Relaxed surfaces of NdCoB5O10 (P21/c)

Miller indices refer to the conventional cell with roughly a = 8.7 Å, b = 7.6 Å, c = 12.6 Å, beta = 131.0°. A slab's termination, or an adsorbate's site, needn't be the most stable one. Unless it was free, the lattice is the bulk crystal's, which may come from another functional.

A (10-1) slab (20 B, 4 Co, 4 Nd and 40 O atoms, net moment 8 μB), relaxed in r2SCAN+U:
68
Lattice="7.6184 0 0 0 9.4533 0 0 0 24.6722" pbc="T T F"
O 5.704 7.166 7.884
O 1.244 5.283 8.009
O 3.385 6.331 7.978
O 5.526 0.076 8.244
B 6.285 8.367 8.202
B 2.499 5.41 8.474
Co 7.358 6.126 8.663
B 4.505 6.754 8.713
O 7.559 8.307 8.664
B 4.408 9.369 9.116
O 2.955 4.583 9.538
O 4.037 8.101 9.462
O 0.738 0.95 9.645
O 5.05 5.808 9.645
O 3.982 1.058 9.684
Nd 6.258 2.033 9.855
B 0.322 9.087 9.907
O 0.231 3.63 10.272
B 4.107 5.026 10.395
O 0.373 5.985 10.608
Nd 2.289 2.369 10.721
O 1.165 8.247 10.72
O 6.573 9.241 10.695
O 4.66 3.715 10.894
B 0.704 4.698 10.934
Co 3.154 8.106 11.362
O 3.623 5.865 11.538
B 0.64 7.136 11.482
B 6.165 8.431 11.711
O 1.635 4.463 11.938
O 5.913 2.198 12.198
O 7 7.446 12.177
B 5.104 3.48 12.273
O 4.939 8.523 12.326
O 2.672 0.498 12.355
B 2.505 5.538 12.409
O 0.611 1.573 12.5
O 1.698 6.823 12.481
O 5.972 4.557 12.743
B 1.446 0.59 12.97
O 3.987 3.151 13.146
B 6.973 1.885 13.196
Co 4.458 0.918 13.326
B 6.905 4.322 13.746
O 2.947 5.302 13.788
O 6.446 0.775 13.958
Nd 5.321 6.65 13.961
O 1.039 9.234 13.987
O 7.241 3.037 14.069
B 3.502 3.992 14.288
O 7.376 5.392 14.408
Nd 1.351 6.987 14.829
B 7.286 9.386 14.774
O 2.56 3.208 15.037
O 3.626 7.957 15.001
O 6.872 8.07 15.034
O 4.653 4.437 15.143
O 3.575 0.917 15.223
B 3.201 9.102 15.568
O 0.05 0.713 16.016
B 3.105 2.262 15.97
Co 0.252 2.892 16.017
B 5.111 3.61 16.206
O 2.081 8.94 16.439
B 1.324 0.651 16.48
O 4.224 2.69 16.705
O 6.367 3.736 16.67
O 1.907 1.851 16.799

A (10-1) slab with OH added as an adsorbate (20 B, 4 Co, 1 H, 4 Nd and 41 O atoms, net moment 9 μB), relaxed in r2SCAN+U with the first 19 atoms held:
70
Lattice="7.6184 0 0 0 9.4533 0 0 0 24.6722" pbc="T T F"
O 5.676 7.161 6.605
O 3.355 6.327 6.726
O 1.207 5.278 6.782
B 6.274 8.349 6.941
O 5.525 0.066 6.983
B 2.463 5.405 7.224
Co 7.266 6.075 7.448
B 4.482 6.752 7.442
O 7.538 8.271 7.427
B 4.405 9.359 7.852
O 4.032 8.092 8.202
O 2.95 4.569 8.277
O 0.724 0.933 8.378
O 3.978 1.052 8.415
O 5.051 5.791 8.364
Nd 6.253 2.017 8.602
B 0.312 9.069 8.65
O 0.219 3.624 9.034
B 4.099 5.014 9.129
O 0.346 5.976 9.389
O 6.549 9.228 9.443
Nd 2.272 2.355 9.451
O 1.145 8.24 9.485
O 4.675 3.721 9.636
B 0.696 4.693 9.703
Co 3.128 8.088 10.088
O 3.594 5.886 10.237
B 0.621 7.13 10.265
B 6.139 8.416 10.457
O 1.639 4.466 10.703
O 6.971 7.437 10.938
O 5.884 2.169 10.955
B 5.116 3.485 11.009
O 2.679 0.5 11.091
B 2.492 5.585 11.142
O 4.907 8.492 11.066
O 0.585 1.493 11.201
O 1.666 6.825 11.264
O 6.034 4.554 11.47
B 1.448 0.549 11.711
B 6.963 1.782 11.924
O 3.998 3.225 11.882
Co 4.441 0.89 12.052
B 6.939 4.221 12.433
O 3.011 5.401 12.508
O 6.443 0.668 12.659
O 7.265 2.944 12.783
Nd 5.345 6.711 12.75
O 1.075 9.222 12.754
B 3.541 4.107 12.978
O 7.529 5.155 13.233
B 7.32 9.344 13.539
O 2.528 3.367 13.708
O 4.725 4.506 13.831
Nd 1.456 6.961 13.783
O 6.943 7.981 13.772
O 3.657 8.094 13.796
O 3.539 1.066 13.922
B 3.187 9.254 14.329
Co 0.571 3.734 14.411
O 7.599 0.654 14.748
B 3.062 2.382 14.659
B 5.203 3.621 14.847
B 1.235 0.817 15.166
O 6.499 3.594 15.247
O 2.103 9.145 15.216
O 1.777 2.072 15.385
O 4.207 2.821 15.388
O 1.281 5.125 15.415
H 1.798 4.795 16.157

A (10-1) slab with OH added as an adsorbate (20 B, 4 Co, 1 H, 4 Nd and 41 O atoms, net moment 11.1 μB), relaxed in r2SCAN+U with the first 19 atoms held:
70
Lattice="7.6184 0 0 0 9.4533 0 0 0 24.6722" pbc="T T F"
O 5.676 7.161 6.605
O 3.355 6.327 6.726
O 1.207 5.278 6.782
B 6.274 8.349 6.941
O 5.525 0.066 6.983
B 2.463 5.405 7.224
Co 7.266 6.075 7.448
B 4.482 6.752 7.442
O 7.538 8.271 7.427
B 4.405 9.359 7.852
O 4.032 8.092 8.202
O 2.95 4.569 8.277
O 0.724 0.933 8.378
O 3.978 1.052 8.415
O 5.051 5.791 8.364
Nd 6.253 2.017 8.602
B 0.312 9.069 8.65
O 0.219 3.624 9.034
B 4.099 5.014 9.129
O 0.344 5.977 9.388
O 6.561 9.234 9.44
Nd 2.275 2.354 9.458
O 1.155 8.238 9.479
O 4.656 3.708 9.627
B 0.696 4.693 9.698
Co 3.138 8.097 10.108
O 3.608 5.873 10.255
B 0.634 7.131 10.261
B 6.158 8.431 10.462
O 1.639 4.46 10.691
O 5.914 2.2 10.943
O 6.989 7.453 10.94
B 5.109 3.479 10.998
O 2.686 0.498 11.108
B 2.498 5.557 11.149
O 4.929 8.523 11.071
O 0.612 1.543 11.221
O 1.686 6.816 11.257
O 5.962 4.569 11.46
B 1.454 0.577 11.727
B 6.991 1.87 11.933
O 3.99 3.162 11.877
Co 4.466 0.903 12.071
B 6.892 4.322 12.444
O 2.979 5.314 12.523
O 6.454 0.777 12.699
Nd 5.336 6.707 12.72
O 7.297 3.055 12.763
O 1.061 9.252 12.76
B 3.517 4.018 12.983
O 7.342 5.353 13.181
B 7.308 9.4 13.548
O 2.564 3.217 13.737
Nd 1.374 6.949 13.735
O 3.635 8.009 13.781
O 6.885 8.063 13.771
O 4.705 4.431 13.854
O 3.595 0.968 13.989
B 3.19 9.152 14.343
Co 0.616 3.584 14.561
B 3.099 2.249 14.706
O 0.02 0.703 14.767
B 5.133 3.585 14.874
B 1.28 0.74 15.211
O 2.085 9.031 15.207
O 6.437 3.558 15.319
O 1.405 5.158 15.354
O 1.89 1.94 15.503
O 4.222 2.756 15.455
H 2.177 4.894 15.867

A (10-1) slab with OH added as an adsorbate (20 B, 4 Co, 1 H, 4 Nd and 41 O atoms, net moment 13 μB), relaxed in r2SCAN+U with the first 19 atoms held:
70
Lattice="7.6184 0 0 0 9.4533 0 0 0 24.6722" pbc="T T F"
O 5.676 7.161 6.605
O 3.355 6.327 6.726
O 1.207 5.278 6.782
B 6.274 8.349 6.941
O 5.525 0.066 6.983
B 2.463 5.405 7.224
Co 7.266 6.075 7.448
B 4.482 6.752 7.442
O 7.538 8.271 7.427
B 4.405 9.359 7.852
O 4.032 8.092 8.202
O 2.95 4.569 8.277
O 0.724 0.933 8.378
O 3.978 1.052 8.415
O 5.051 5.791 8.364
Nd 6.253 2.017 8.602
B 0.312 9.069 8.65
O 0.219 3.624 9.034
B 4.099 5.014 9.129
O 0.341 5.978 9.394
O 6.561 9.238 9.442
Nd 2.278 2.36 9.457
O 1.152 8.238 9.484
O 4.653 3.703 9.621
B 0.695 4.693 9.697
Co 3.131 8.095 10.103
O 3.613 5.87 10.264
B 0.632 7.129 10.264
B 6.158 8.435 10.461
O 1.64 4.457 10.688
O 5.927 2.205 10.945
O 6.985 7.457 10.943
B 5.102 3.47 10.992
O 2.673 0.486 11.114
O 4.926 8.531 11.071
O 0.616 1.562 11.248
B 2.498 5.549 11.153
O 1.689 6.813 11.26
O 5.943 4.56 11.455
B 1.447 0.577 11.738
B 6.989 1.886 11.944
O 3.98 3.134 11.858
Co 4.459 0.905 12.059
B 6.881 4.346 12.442
O 2.976 5.289 12.525
O 6.444 0.792 12.703
Nd 5.301 6.692 12.691
O 7.294 3.082 12.795
O 1.041 9.244 12.765
B 3.506 3.979 12.979
O 7.308 5.42 13.115
B 7.287 9.395 13.532
O 2.56 3.175 13.723
Nd 1.334 6.912 13.721
O 3.596 7.965 13.808
O 6.855 8.076 13.78
O 4.691 4.373 13.853
O 3.558 0.926 13.978
B 3.158 9.115 14.346
B 3.098 2.225 14.672
Co 0.511 3.386 14.705
O 0.002 0.735 14.762
B 5.12 3.525 14.874
B 1.258 0.718 15.215
O 2.049 9.018 15.226
O 6.432 3.552 15.293
O 1.336 5.041 15.309
O 4.215 2.681 15.436
O 1.858 1.938 15.497
H 2.092 4.834 15.872

A (10-1) slab with OH added as an adsorbate (20 B, 4 Co, 1 H, 4 Nd and 41 O atoms, net moment 13 μB), relaxed in r2SCAN+U with the first 19 atoms held:
70
Lattice="7.6184 0 0 0 9.4533 0 0 0 24.6722" pbc="T T F"
O 5.676 7.161 6.605
O 3.355 6.327 6.726
O 1.207 5.278 6.782
B 6.274 8.349 6.941
O 5.525 0.066 6.983
B 2.463 5.405 7.224
Co 7.266 6.075 7.448
B 4.482 6.752 7.442
O 7.538 8.271 7.427
B 4.405 9.359 7.852
O 4.032 8.092 8.202
O 2.95 4.569 8.277
O 0.724 0.933 8.378
O 3.978 1.052 8.415
O 5.051 5.791 8.364
Nd 6.253 2.017 8.602
B 0.312 9.069 8.65
O 0.219 3.624 9.034
B 4.099 5.014 9.129
O 0.346 5.976 9.391
O 6.555 9.231 9.443
Nd 2.273 2.356 9.452
O 1.15 8.238 9.482
O 4.665 3.716 9.632
B 0.697 4.692 9.7
Co 3.133 8.095 10.095
O 3.604 5.878 10.25
B 0.629 7.129 10.261
B 6.15 8.424 10.461
O 1.64 4.462 10.698
O 5.896 2.186 10.944
O 6.982 7.445 10.941
B 5.111 3.481 11.004
O 2.676 0.498 11.101
B 2.499 5.566 11.147
O 4.919 8.505 11.07
O 0.593 1.523 11.21
O 1.68 6.819 11.259
O 5.994 4.564 11.472
B 1.444 0.568 11.719
B 6.971 1.835 11.929
O 3.995 3.186 11.881
Co 4.448 0.9 12.06
B 6.918 4.272 12.443
O 2.996 5.348 12.519
O 6.438 0.728 12.68
Nd 5.337 6.699 12.725
O 7.272 2.999 12.775
O 1.058 9.244 12.759
B 3.517 4.043 12.985
O 7.429 5.262 13.219
B 7.295 9.373 13.544
O 2.542 3.284 13.727
Nd 1.41 6.972 13.73
O 3.641 8.048 13.788
O 6.897 8.022 13.765
O 4.704 4.443 13.864
O 3.549 1.012 13.956
B 3.178 9.197 14.335
Co 0.485 3.719 14.627
B 3.05 2.307 14.676
O 7.595 0.669 14.768
B 5.113 3.583 14.89
B 1.239 0.769 15.191
O 2.079 9.08 15.208
O 6.433 3.612 15.305
O 4.187 2.755 15.441
O 1.412 5.2 15.412
O 1.81 1.999 15.452
H 2.12 4.946 16.013

A (10-1) slab with O added as an adsorbate (20 B, 4 Co, 4 Nd and 41 O atoms, net moment 10 μB), relaxed in r2SCAN+U with the first 19 atoms held:
69
Lattice="7.6184 0 0 0 9.4533 0 0 0 24.6722" pbc="T T F"
O 5.676 7.161 6.605
O 3.355 6.327 6.726
O 1.207 5.278 6.782
B 6.274 8.349 6.941
O 5.525 0.066 6.983
B 2.463 5.405 7.224
Co 7.266 6.075 7.448
B 4.482 6.752 7.442
O 7.538 8.271 7.427
B 4.405 9.359 7.852
O 4.032 8.092 8.202
O 2.95 4.569 8.277
O 0.724 0.933 8.378
O 3.978 1.052 8.415
O 5.051 5.791 8.364
Nd 6.253 2.017 8.602
B 0.312 9.069 8.65
O 0.219 3.624 9.034
B 4.099 5.014 9.129
Nd 2.276 2.358 9.446
O 0.351 5.975 9.389
O 6.556 9.23 9.443
O 1.15 8.239 9.48
O 4.666 3.716 9.636
B 0.699 4.692 9.702
Co 3.135 8.09 10.093
O 3.599 5.882 10.239
B 0.629 7.13 10.259
B 6.149 8.42 10.458
O 1.641 4.466 10.704
O 6.982 7.442 10.939
O 5.883 2.171 10.951
B 5.109 3.482 11.012
O 2.681 0.504 11.086
B 2.5 5.577 11.144
O 4.916 8.494 11.063
O 0.592 1.518 11.209
O 1.679 6.826 11.259
O 6.017 4.558 11.462
B 1.45 0.562 11.706
B 6.964 1.803 11.929
O 3.998 3.217 11.895
Co 4.448 0.887 12.058
B 6.929 4.238 12.426
O 3.016 5.391 12.514
O 6.448 0.684 12.663
Nd 5.356 6.709 12.743
O 1.075 9.227 12.741
O 7.244 2.963 12.787
B 3.553 4.099 12.997
O 7.513 5.197 13.195
B 7.32 9.36 13.542
Nd 1.456 6.985 13.736
O 2.55 3.371 13.752
O 4.737 4.5 13.845
O 6.943 7.997 13.773
O 3.67 8.086 13.768
O 3.554 1.052 13.926
B 3.199 9.237 14.318
Co 0.558 3.752 14.482
O 7.617 0.664 14.747
B 3.079 2.362 14.689
B 5.193 3.625 14.875
B 1.259 0.797 15.17
O 2.107 9.107 15.192
O 6.49 3.632 15.299
O 1.821 2.027 15.417
O 4.237 2.791 15.402
O 1.3 5.058 15.421

A (10-1) slab with O added as an adsorbate (20 B, 4 Co, 4 Nd and 41 O atoms, net moment 14 μB), relaxed in r2SCAN+U with the first 19 atoms held:
69
Lattice="7.6184 0 0 0 9.4533 0 0 0 24.6722" pbc="T T F"
O 5.676 7.161 6.605
O 3.355 6.327 6.726
O 1.207 5.278 6.782
B 6.274 8.349 6.941
O 5.525 0.066 6.983
B 2.463 5.405 7.224
Co 7.266 6.075 7.448
B 4.482 6.752 7.442
O 7.538 8.271 7.427
B 4.405 9.359 7.852
O 4.032 8.092 8.202
O 2.95 4.569 8.277
O 0.724 0.933 8.378
O 3.978 1.052 8.415
O 5.051 5.791 8.364
Nd 6.253 2.017 8.602
B 0.312 9.069 8.65
O 0.219 3.624 9.034
B 4.099 5.014 9.129
O 0.345 5.975 9.391
O 6.557 9.232 9.444
Nd 2.274 2.357 9.454
O 1.15 8.237 9.481
O 4.664 3.715 9.631
B 0.696 4.692 9.7
Co 3.134 8.099 10.095
O 3.605 5.877 10.252
B 0.627 7.128 10.258
B 6.151 8.425 10.462
O 1.64 4.461 10.696
O 5.902 2.192 10.945
O 6.982 7.445 10.94
B 5.108 3.48 11.003
O 2.673 0.496 11.099
B 2.501 5.561 11.146
O 4.919 8.509 11.07
O 0.598 1.535 11.219
O 1.681 6.817 11.258
O 5.981 4.565 11.476
B 1.442 0.571 11.72
B 6.974 1.847 11.934
O 3.99 3.177 11.878
Co 4.447 0.903 12.061
B 6.898 4.28 12.457
O 2.995 5.341 12.52
O 6.436 0.739 12.68
Nd 5.322 6.694 12.724
O 7.274 3.014 12.785
O 1.051 9.242 12.753
B 3.52 4.034 12.989
O 7.387 5.292 13.218
B 7.283 9.374 13.542
O 2.546 3.271 13.725
Nd 1.402 6.974 13.701
O 3.627 8.039 13.776
O 6.887 8.024 13.756
O 4.698 4.426 13.867
O 3.54 1 13.95
B 3.166 9.186 14.328
B 3.049 2.294 14.68
Co 0.504 3.663 14.663
O 7.583 0.663 14.768
B 5.098 3.564 14.901
B 1.228 0.753 15.186
O 2.067 9.066 15.199
O 6.416 3.603 15.303
O 1.354 5.094 15.323
O 1.795 1.985 15.439
O 4.179 2.728 15.443

A (10-1) slab with O added as an adsorbate (20 B, 4 Co, 4 Nd and 41 O atoms, net moment 10 μB), relaxed in r2SCAN+U with the first 19 atoms held:
69
Lattice="7.6184 0 0 0 9.4533 0 0 0 24.6722" pbc="T T F"
O 5.676 7.161 6.605
O 3.355 6.327 6.726
O 1.207 5.278 6.782
B 6.274 8.349 6.941
O 5.525 0.066 6.983
B 2.463 5.405 7.224
Co 7.266 6.075 7.448
B 4.482 6.752 7.442
O 7.538 8.271 7.427
B 4.405 9.359 7.852
O 4.032 8.092 8.202
O 2.95 4.569 8.277
O 0.724 0.933 8.378
O 3.978 1.052 8.415
O 5.051 5.791 8.364
Nd 6.253 2.017 8.602
B 0.312 9.069 8.65
O 0.219 3.624 9.034
B 4.099 5.014 9.129
O 0.341 5.976 9.395
O 6.563 9.237 9.439
Nd 2.277 2.358 9.454
O 1.155 8.235 9.48
O 4.641 3.699 9.627
B 0.696 4.692 9.7
Co 3.136 8.102 10.104
O 3.611 5.872 10.26
B 0.632 7.129 10.263
B 6.16 8.437 10.461
O 1.643 4.457 10.691
O 5.916 2.2 10.941
O 6.989 7.46 10.942
B 5.096 3.47 10.999
O 2.678 0.497 11.101
O 4.929 8.531 11.068
O 0.618 1.568 11.242
B 2.504 5.547 11.153
O 1.691 6.812 11.261
O 5.937 4.56 11.45
B 1.451 0.58 11.724
B 6.987 1.887 11.938
O 3.982 3.139 11.884
Co 4.463 0.907 12.069
B 6.875 4.345 12.438
O 2.989 5.299 12.53
O 6.453 0.786 12.697
Nd 5.315 6.702 12.699
O 1.051 9.239 12.744
O 7.276 3.077 12.784
B 3.532 4.001 13.002
O 7.311 5.425 13.098
B 7.305 9.404 13.532
Nd 1.349 6.925 13.696
O 2.576 3.212 13.772
O 3.612 7.98 13.772
O 6.88 8.082 13.792
O 4.722 4.395 13.86
O 3.577 0.938 13.983
B 3.174 9.121 14.333
O 0.039 0.751 14.741
B 3.125 2.232 14.723
Co 0.556 3.359 14.653
B 5.151 3.553 14.89
B 1.293 0.713 15.214
O 1.364 4.901 15.239
O 2.064 8.998 15.203
O 4.254 2.696 15.449
O 6.44 3.553 15.387
O 1.905 1.91 15.521

A (10-1) slab with O added as an adsorbate (20 B, 4 Co, 4 Nd and 41 O atoms, net moment 14 μB), relaxed in r2SCAN+U with the first 19 atoms held:
69
Lattice="7.6184 0 0 0 9.4533 0 0 0 24.6722" pbc="T T F"
O 5.676 7.161 6.605
O 3.355 6.327 6.726
O 1.207 5.278 6.782
B 6.274 8.349 6.941
O 5.525 0.066 6.983
B 2.463 5.405 7.224
Co 7.266 6.075 7.448
B 4.482 6.752 7.442
O 7.538 8.271 7.427
B 4.405 9.359 7.852
O 4.032 8.092 8.202
O 2.95 4.569 8.277
O 0.724 0.933 8.378
O 3.978 1.052 8.415
O 5.051 5.791 8.364
Nd 6.253 2.017 8.602
B 0.312 9.069 8.65
O 0.219 3.624 9.034
B 4.099 5.014 9.129
O 0.34 5.976 9.396
O 6.562 9.239 9.441
Nd 2.275 2.358 9.456
O 1.153 8.236 9.481
O 4.649 3.702 9.627
B 0.695 4.692 9.699
Co 3.134 8.103 10.101
O 3.61 5.873 10.257
B 0.628 7.129 10.262
B 6.157 8.438 10.461
O 1.642 4.458 10.689
O 5.923 2.204 10.948
O 6.985 7.459 10.941
B 5.102 3.471 10.998
O 2.671 0.492 11.109
B 2.502 5.55 11.148
O 4.926 8.533 11.069
O 0.617 1.57 11.255
O 1.688 6.814 11.26
O 5.941 4.561 11.458
B 1.446 0.581 11.736
O 3.981 3.142 11.874
B 6.987 1.888 11.952
Co 4.459 0.907 12.064
B 6.874 4.344 12.45
O 2.989 5.305 12.52
O 6.443 0.788 12.706
Nd 5.309 6.7 12.7
O 7.28 3.08 12.805
O 1.042 9.242 12.759
B 3.531 4.007 12.99
O 7.307 5.423 13.113
B 7.286 9.393 13.543
O 2.565 3.204 13.73
Nd 1.353 6.922 13.692
O 3.602 7.99 13.776
O 6.867 8.067 13.78
O 4.694 4.389 13.863
O 3.547 0.947 13.969
B 3.157 9.13 14.331
B 3.095 2.234 14.701
Co 0.49 3.4 14.726
O 7.615 0.717 14.769
B 5.114 3.546 14.903
O 1.538 4.847 15.126
B 1.257 0.711 15.21
O 2.054 9.012 15.21
O 6.416 3.606 15.331
O 4.214 2.682 15.443
O 1.853 1.927 15.49

A (10-1) slab with O2H added as an adsorbate (20 B, 4 Co, 1 H, 4 Nd and 42 O atoms, net moment 9 μB), relaxed in r2SCAN+U with the first 19 atoms held:
71
Lattice="7.6184 0 0 0 9.4533 0 0 0 24.6722" pbc="T T F"
O 5.676 7.161 6.605
O 3.355 6.327 6.726
O 1.207 5.278 6.782
B 6.274 8.349 6.941
O 5.525 0.066 6.983
B 2.463 5.405 7.224
Co 7.266 6.075 7.448
B 4.482 6.752 7.442
O 7.538 8.271 7.427
B 4.405 9.359 7.852
O 4.032 8.092 8.202
O 2.95 4.569 8.277
O 0.724 0.933 8.378
O 3.978 1.052 8.415
O 5.051 5.791 8.364
Nd 6.253 2.017 8.602
B 0.312 9.069 8.65
O 0.219 3.624 9.034
B 4.099 5.014 9.129
Nd 2.276 2.361 9.44
O 0.339 5.976 9.395
O 6.565 9.24 9.441
O 1.156 8.237 9.479
O 4.646 3.703 9.634
B 0.694 4.693 9.698
Co 3.137 8.091 10.106
O 3.614 5.865 10.269
B 0.638 7.128 10.262
B 6.165 8.439 10.462
O 1.64 4.453 10.686
O 5.933 2.212 10.938
O 6.993 7.463 10.943
B 5.109 3.48 11.004
O 2.691 0.503 11.092
O 4.934 8.535 11.071
O 0.637 1.586 11.248
B 2.496 5.542 11.159
O 1.694 6.811 11.254
O 5.948 4.573 11.461
B 1.467 0.589 11.717
B 7 1.902 11.936
O 4.012 3.142 11.902
Co 4.481 0.913 12.051
B 6.892 4.356 12.444
O 2.957 5.273 12.537
O 6.471 0.803 12.697
Nd 5.34 6.715 12.693
O 1.065 9.236 12.729
O 7.27 3.084 12.794
B 3.511 3.985 13.007
O 7.331 5.428 13.112
B 7.335 9.429 13.522
Nd 1.357 6.948 13.729
O 2.607 3.142 13.778
O 3.637 7.924 13.797
O 6.886 8.126 13.809
O 4.681 4.437 13.899
O 3.61 0.879 13.964
B 3.204 9.074 14.337
Co 0.67 3.228 14.591
O 0.13 0.832 14.707
B 3.189 2.164 14.704
B 5.121 3.607 14.909
B 1.365 0.712 15.231
O 2.086 8.965 15.198
O 1.348 4.928 15.316
O 4.366 2.608 15.379
O 6.415 3.774 15.462
O 2.041 1.852 15.6
H 6.677 4.697 15.653
O 0.471 5.81 15.781

A (10-1) slab with O2H added as an adsorbate (20 B, 4 Co, 1 H, 4 Nd and 42 O atoms, net moment 13 μB), relaxed in r2SCAN+U with the first 19 atoms held:
71
Lattice="7.6184 0 0 0 9.4533 0 0 0 24.6722" pbc="T T F"
O 5.676 7.161 6.605
O 3.355 6.327 6.726
O 1.207 5.278 6.782
B 6.274 8.349 6.941
O 5.525 0.066 6.983
B 2.463 5.405 7.224
Co 7.266 6.075 7.448
B 4.482 6.752 7.442
O 7.538 8.271 7.427
B 4.405 9.359 7.852
O 4.032 8.092 8.202
O 2.95 4.569 8.277
O 0.724 0.933 8.378
O 3.978 1.052 8.415
O 5.051 5.791 8.364
Nd 6.253 2.017 8.602
B 0.312 9.069 8.65
O 0.219 3.624 9.034
B 4.099 5.014 9.129
O 0.344 5.975 9.393
O 6.557 9.23 9.441
Nd 2.274 2.357 9.452
O 1.151 8.237 9.479
O 4.658 3.711 9.632
B 0.696 4.692 9.703
Co 3.135 8.093 10.093
O 3.605 5.878 10.247
B 0.631 7.129 10.26
B 6.152 8.424 10.459
O 1.642 4.464 10.699
O 6.986 7.449 10.943
O 5.884 2.18 10.951
B 5.098 3.478 11.007
O 2.671 0.495 11.096
B 2.503 5.569 11.145
O 4.921 8.504 11.066
O 0.586 1.517 11.206
O 1.685 6.821 11.256
O 5.983 4.559 11.466
B 1.44 0.564 11.714
B 6.967 1.834 11.93
O 3.973 3.186 11.881
Co 4.445 0.893 12.057
B 6.913 4.278 12.436
O 3.008 5.359 12.521
O 6.439 0.731 12.688
Nd 5.351 6.703 12.732
O 7.279 3.004 12.767
O 1.056 9.243 12.759
B 3.523 4.052 12.99
O 7.426 5.275 13.193
B 7.299 9.373 13.546
Nd 1.436 6.978 13.727
O 3.659 8.095 13.749
O 2.533 3.33 13.764
O 4.73 4.418 13.846
O 6.905 8.027 13.779
O 3.529 1.047 13.941
B 3.182 9.223 14.316
Co 0.503 3.656 14.621
B 3.053 2.325 14.689
O 7.606 0.677 14.77
B 5.124 3.567 14.883
B 1.248 0.773 15.193
O 2.096 9.09 15.206
O 6.449 3.593 15.292
O 4.202 2.743 15.442
O 1.809 2.008 15.463
O 1.192 5.268 15.463
O 2.594 5.573 15.669
H 2.614 5.756 16.62

A (10-1) slab with O2H added as an adsorbate (20 B, 4 Co, 1 H, 4 Nd and 42 O atoms, net moment 9 μB), relaxed in r2SCAN+U with the first 19 atoms held:
71
Lattice="7.6184 0 0 0 9.4533 0 0 0 24.6722" pbc="T T F"
O 5.676 7.161 6.605
O 3.355 6.327 6.726
O 1.207 5.278 6.782
B 6.274 8.349 6.941
O 5.525 0.066 6.983
B 2.463 5.405 7.224
Co 7.266 6.075 7.448
B 4.482 6.752 7.442
O 7.538 8.271 7.427
B 4.405 9.359 7.852
O 4.032 8.092 8.202
O 2.95 4.569 8.277
O 0.724 0.933 8.378
O 3.978 1.052 8.415
O 5.051 5.791 8.364
Nd 6.253 2.017 8.602
B 0.312 9.069 8.65
O 0.219 3.624 9.034
B 4.099 5.014 9.129
Nd 2.288 2.368 9.443
O 0.337 5.975 9.407
O 6.561 9.241 9.446
O 1.151 8.232 9.493
O 4.636 3.694 9.608
B 0.694 4.69 9.702
Co 3.133 8.09 10.105
O 3.613 5.863 10.277
B 0.63 7.123 10.281
B 6.161 8.443 10.47
O 1.642 4.447 10.689
O 5.959 2.241 10.919
B 5.08 3.465 10.977
O 6.982 7.462 10.952
O 2.693 0.489 11.085
O 4.93 8.547 11.085
O 0.655 1.604 11.246
B 2.501 5.522 11.173
O 1.691 6.792 11.284
O 5.874 4.575 11.439
B 1.466 0.579 11.693
O 3.956 3.072 11.833
B 7.013 1.931 11.903
Co 4.46 0.916 12.09
B 6.814 4.415 12.431
O 2.985 5.226 12.55
O 6.468 0.844 12.665
O 7.317 3.17 12.75
Nd 5.248 6.714 12.69
O 1.035 9.203 12.672
B 3.53 3.9 13.002
O 7.211 5.532 13.034
B 7.347 9.439 13.44
Nd 1.301 6.878 13.743
O 2.566 3.052 13.755
O 4.752 4.224 13.815
O 6.878 8.184 13.835
O 3.563 7.909 13.851
O 3.584 0.861 14.047
Co 0.588 3.028 14.45
B 3.148 9.064 14.389
O 0.203 0.962 14.563
B 3.16 2.193 14.779
B 5.254 3.37 14.843
O 0.934 4.815 14.984
B 1.348 0.757 15.246
O 6.534 3.236 15.247
O 2.015 8.992 15.255
O 4.268 2.647 15.484
O 2.24 5.063 15.544
O 1.955 1.919 15.678
H 2.128 4.821 16.476

A (10-1) slab with O2H added as an adsorbate (20 B, 4 Co, 1 H, 4 Nd and 42 O atoms, net moment 13 μB), relaxed in r2SCAN+U with the first 19 atoms held:
71
Lattice="7.6184 0 0 0 9.4533 0 0 0 24.6722" pbc="T T F"
O 5.676 7.161 6.605
O 3.355 6.327 6.726
O 1.207 5.278 6.782
B 6.274 8.349 6.941
O 5.525 0.066 6.983
B 2.463 5.405 7.224
Co 7.266 6.075 7.448
B 4.482 6.752 7.442
O 7.538 8.271 7.427
B 4.405 9.359 7.852
O 4.032 8.092 8.202
O 2.95 4.569 8.277
O 0.724 0.933 8.378
O 3.978 1.052 8.415
O 5.051 5.791 8.364
Nd 6.253 2.017 8.602
B 0.312 9.069 8.65
O 0.219 3.624 9.034
B 4.099 5.014 9.129
Nd 2.276 2.361 9.444
O 0.338 5.976 9.394
O 6.565 9.241 9.439
O 1.155 8.236 9.478
O 4.648 3.703 9.633
B 0.693 4.693 9.698
Co 3.134 8.094 10.104
O 3.616 5.865 10.271
B 0.637 7.128 10.26
B 6.163 8.44 10.459
O 1.639 4.453 10.685
O 5.931 2.207 10.942
O 6.991 7.463 10.939
B 5.109 3.477 11.005
O 2.683 0.503 11.099
O 4.932 8.538 11.067
B 2.496 5.541 11.158
O 0.631 1.589 11.254
O 1.692 6.811 11.253
O 5.951 4.562 11.466
B 1.461 0.595 11.725
B 6.994 1.904 11.945
O 4.01 3.14 11.899
Co 4.479 0.913 12.05
B 6.889 4.348 12.459
O 2.955 5.272 12.534
O 6.463 0.803 12.706
Nd 5.33 6.702 12.676
O 1.058 9.247 12.743
O 7.264 3.076 12.816
B 3.505 3.981 13.008
O 7.316 5.43 13.114
B 7.319 9.413 13.516
Nd 1.351 6.937 13.721
O 2.606 3.144 13.774
O 3.634 7.925 13.783
O 6.874 8.113 13.793
O 4.67 4.44 13.906
O 3.603 0.878 13.964
B 3.206 9.069 14.329
O 0.101 0.796 14.741
B 3.179 2.171 14.685
Co 0.591 3.081 14.694
B 5.085 3.623 14.934
B 1.352 0.672 15.233
O 2.089 8.947 15.199
O 1.301 4.977 15.259
O 4.334 2.612 15.393
O 6.359 3.794 15.517
O 2.006 1.838 15.574
H 6.667 4.714 15.666
O 0.427 5.826 15.796
